Relaxed structures: R-3m CuAlO2(01-12) on Cmc21 Cs2Se3(010)

4 cells of CuAlO2(01-12) on 1 of Cs2Se3(010), with [4-3-11] along [100]; the film is strained by +1.0% and −3.5% in the plane and +1.3% along its normal. The learned potential PET-MAD placed the film on the substrate, for up to three pairs of terminations. DFT then relaxed up to 6 Å on each side of the interface, with the rest of the substrate held and the rest of the film rigid, and the same atoms of each slab alone.

The interface (32 Al, 16 Cs, 32 Cu, 64 O and 24 Se atoms), relaxed in r2SCAN+rVV10:
168
Lattice="7.9551 0 0 0 8.1684 0 0 0 56" pbc="T T F"
Cs 7.951 8.022 7.297
Cs 3.972 2.495 7.377
Se 2.09 5.371 8.227
Se 5.864 5.358 8.235
Se 3.981 6.748 8.672
Se 7.949 2.671 9.573
Se 1.896 1.301 10.066
Se 6.048 1.302 10.062
Cs 0.003 6.379 10.978
Cs 3.975 4.153 11.182
Cs 3.978 0.026 12.903
Cs 0 2.303 13.148
Se 1.877 5.374 13.959
Se 6.078 5.374 13.959
Se 0 6.747 14.484
Se 3.978 2.663 15.349
Se 2.101 1.29 15.874
Se 5.854 1.29 15.874
Cs 3.978 6.387 16.685
Cs 0 4.11 16.93
Cs 0 0.026 18.646
Cs 3.978 2.303 18.891
Se 2.101 5.374 19.702
Se 5.854 5.374 19.702
Se 3.978 6.747 20.227
Se 0 2.663 21.092
Se 1.877 1.29 21.617
Se 6.078 1.29 21.617
Cs 0 6.387 22.428
Cs 3.978 4.11 22.674
Cs 3.836 8.109 24.279
Cs 7.82 2.182 24.669
Se 6.128 5.48 25.307
Se 1.951 5.266 25.419
Se 0.116 6.663 25.992
Se 4.99 1.801 27.02
Cs 7.922 3.686 28.095
Cs 4.228 6.523 28.264
Se 3.607 2.529 28.804
Se 1.867 0.913 29.05
O 4.56 0.149 30.848
O 6.544 2.275 30.783
O 0.541 4.294 30.825
O 2.534 6.29 30.817
Cu 7.739 0.972 31.334
Al 2.807 8.058 31.334
Al 4.843 1.882 31.355
Cu 1.773 3.019 31.384
Al 6.858 3.896 31.524
Cu 3.735 5.047 31.455
Al 0.897 5.95 31.502
Cu 5.75 7.095 31.486
O 2.998 1.744 31.933
O 4.993 3.78 31.909
O 6.969 5.791 31.925
O 0.956 7.82 31.917
O 5.149 1.625 33.222
O 3.126 7.739 33.212
O 7.128 3.656 33.302
O 1.152 5.688 33.293
Cu 6.339 0.361 33.794
Al 3.353 1.364 33.758
Cu 0.374 2.385 33.829
Al 5.316 3.412 33.787
Cu 2.352 4.418 33.826
Al 7.305 5.473 33.81
Cu 4.326 6.478 33.788
Al 1.353 7.513 33.78
O 1.57 1.121 34.355
O 3.554 3.157 34.357
O 5.528 5.212 34.356
O 7.525 7.256 34.359
O 3.726 1.001 35.615
O 5.711 3.047 35.625
O 7.697 5.09 35.63
O 1.734 7.13 35.623
Al 1.939 0.756 36.186
Cu 6.913 1.779 36.184
Al 3.928 2.798 36.186
Cu 0.946 3.821 36.184
Al 5.917 4.84 36.186
Cu 2.935 5.863 36.184
Al 7.905 6.883 36.186
Cu 4.924 7.905 36.184
O 0.153 0.527 36.735
O 2.142 2.57 36.735
O 4.13 4.612 36.735
O 6.119 6.654 36.735
O 2.269 0.441 38.026
O 4.258 2.483 38.026
O 6.247 4.526 38.026
O 0.28 6.568 38.026
Al 0.483 0.21 38.575
Cu 5.456 1.232 38.573
Al 2.471 2.252 38.575
Cu 7.445 3.274 38.573
Al 4.46 4.294 38.575
Cu 1.479 5.316 38.573
Al 6.449 6.336 38.575
Cu 3.467 7.359 38.573
O 0.685 2.023 39.123
O 2.674 4.065 39.123
O 4.663 6.107 39.123
O 6.652 8.149 39.123
O 2.801 1.937 40.415
O 4.79 3.979 40.415
O 6.779 6.021 40.415
O 0.813 8.063 40.415
Cu 4 0.686 40.962
Al 1.015 1.705 40.963
Cu 5.989 2.728 40.962
Al 3.004 3.747 40.963
Cu 0.022 4.77 40.962
Al 4.993 5.789 40.963
Cu 2.011 6.812 40.962
Al 6.981 7.831 40.963
O 7.184 1.476 41.512
O 1.218 3.518 41.512
O 3.207 5.56 41.512
O 5.195 7.603 41.512
O 1.345 1.39 42.803
O 3.334 3.432 42.803
O 5.323 5.474 42.803
O 7.311 7.516 42.803
Cu 2.544 0.139 43.35
Al 7.514 1.158 43.352
Cu 4.532 2.181 43.35
Al 1.548 3.2 43.352
Cu 6.521 4.223 43.35
Al 3.536 5.242 43.352
Cu 0.555 6.265 43.35
Al 5.525 7.285 43.352
O 5.731 0.911 43.906
O 7.72 2.953 43.906
O 1.753 4.995 43.906
O 3.742 7.038 43.906
O 7.88 0.803 45.184
O 1.913 2.845 45.184
O 3.902 4.887 45.184
O 5.891 6.929 45.184
Cu 3.108 1.582 45.72
Cu 5.096 3.624 45.72
Cu 7.085 5.667 45.72
Cu 1.119 7.709 45.72
Al 6.105 0.546 45.751
Al 0.139 2.588 45.751
Al 2.128 4.631 45.751
Al 4.116 6.673 45.751
O 4.306 0.314 46.253
O 6.295 2.356 46.253
O 0.329 4.398 46.253
O 2.317 6.441 46.253
O 6.429 0.228 47.649
O 0.462 2.271 47.649
O 2.451 4.313 47.649
O 4.44 6.355 47.649
Al 4.543 0.094 48.075
Al 6.532 2.136 48.075
Al 0.566 4.179 48.075
Al 2.554 6.221 48.075
Cu 1.686 0.983 48.151
Cu 3.675 3.025 48.151
Cu 5.664 5.067 48.151
Cu 7.653 7.11 48.151
O 4.881 1.758 48.705
O 6.87 3.8 48.705
O 0.904 5.842 48.705
O 2.893 7.884 48.705

The strained slab of R-3m CuAlO2(01-12) alone (32 Al, 32 Cu and 64 O atoms), relaxed in r2SCAN+rVV10:
128
Lattice="7.9551 0 0 0 8.1684 0 0 0 32" pbc="T T F"
O 4.548 0.184 7.062
O 6.536 2.226 7.062
O 0.57 4.268 7.062
O 2.559 6.31 7.062
Cu 7.742 0.964 7.633
Cu 1.775 3.006 7.633
Cu 3.764 5.049 7.633
Cu 5.753 7.091 7.633
Al 4.888 1.846 7.695
Al 6.877 3.888 7.695
Al 0.911 5.93 7.695
Al 2.899 7.972 7.695
O 2.998 1.714 8.119
O 4.987 3.756 8.119
O 6.976 5.798 8.119
O 1.009 7.84 8.119
O 5.127 1.624 9.506
O 7.115 3.666 9.507
O 1.149 5.709 9.507
O 3.138 7.75 9.507
Cu 6.325 0.357 10.049
Al 3.327 1.392 10.014
Cu 0.359 2.4 10.049
Al 5.316 3.434 10.014
Cu 2.347 4.442 10.049
Al 7.305 5.476 10.014
Cu 4.336 6.484 10.049
Al 1.339 7.519 10.014
O 1.554 1.134 10.58
O 3.543 3.176 10.581
O 5.532 5.218 10.58
O 7.521 7.26 10.58
O 3.709 1.022 11.855
O 5.698 3.064 11.855
O 7.686 5.106 11.855
O 1.72 7.148 11.855
Al 1.926 0.774 12.417
Cu 6.9 1.797 12.415
Al 3.915 2.816 12.417
Cu 0.933 3.839 12.415
Al 5.904 4.858 12.417
Cu 2.922 5.881 12.415
Al 7.892 6.9 12.417
Cu 4.911 7.923 12.415
O 0.14 0.545 12.966
O 2.129 2.587 12.966
O 4.117 4.629 12.966
O 6.106 6.671 12.966
O 2.256 0.459 14.257
O 4.245 2.501 14.257
O 6.234 4.543 14.257
O 0.267 6.585 14.257
Al 0.47 0.227 14.805
Cu 5.443 1.25 14.804
Al 2.458 2.269 14.805
Cu 7.432 3.292 14.804
Al 4.447 4.311 14.805
Cu 1.466 5.334 14.804
Al 6.436 6.354 14.805
Cu 3.454 7.376 14.804
O 0.672 2.041 15.354
O 2.661 4.083 15.354
O 4.65 6.125 15.354
O 6.639 8.167 15.354
O 2.788 1.954 16.646
O 4.777 3.996 16.646
O 6.766 6.039 16.646
O 0.8 8.081 16.646
Cu 3.987 0.703 17.192
Al 1.002 1.723 17.194
Cu 5.976 2.745 17.192
Al 2.991 3.765 17.194
Cu 0.009 4.788 17.192
Al 4.98 5.807 17.194
Cu 1.998 6.83 17.192
Al 6.968 7.849 17.194
O 7.171 1.494 17.743
O 1.205 3.536 17.743
O 3.194 5.578 17.743
O 5.182 7.62 17.743
O 1.332 1.408 19.034
O 3.321 3.45 19.034
O 5.31 5.492 19.034
O 7.298 7.534 19.034
Cu 2.531 0.157 19.581
Al 7.501 1.176 19.582
Cu 4.519 2.199 19.581
Al 1.534 3.218 19.582
Cu 6.508 4.241 19.581
Al 3.523 5.26 19.582
Cu 0.542 6.283 19.581
Al 5.512 7.302 19.582
O 5.718 0.929 20.137
O 7.707 2.971 20.137
O 1.74 5.013 20.137
O 3.729 7.055 20.137
O 7.867 0.82 21.415
O 1.9 2.862 21.415
O 3.889 4.905 21.415
O 5.878 6.947 21.415
Al 6.092 0.564 21.982
Cu 3.095 1.6 21.951
Al 0.126 2.606 21.982
Cu 5.083 3.642 21.951
Al 2.115 4.648 21.982
Cu 7.072 5.684 21.951
Al 4.103 6.69 21.982
Cu 1.106 7.726 21.951
O 4.293 0.332 22.484
O 6.282 2.374 22.484
O 0.316 4.416 22.484
O 2.304 6.458 22.484
O 6.416 0.246 23.88
O 0.449 2.288 23.88
O 2.438 4.33 23.88
O 4.427 6.372 23.88
Al 4.53 0.112 24.306
Al 6.519 2.154 24.306
Al 0.553 4.196 24.306
Al 2.541 6.238 24.306
Cu 1.673 1.001 24.381
Cu 3.662 3.043 24.381
Cu 5.651 5.085 24.381
Cu 7.64 7.127 24.381
O 4.868 1.776 24.936
O 6.857 3.818 24.936
O 0.891 5.86 24.936
O 2.88 7.902 24.936
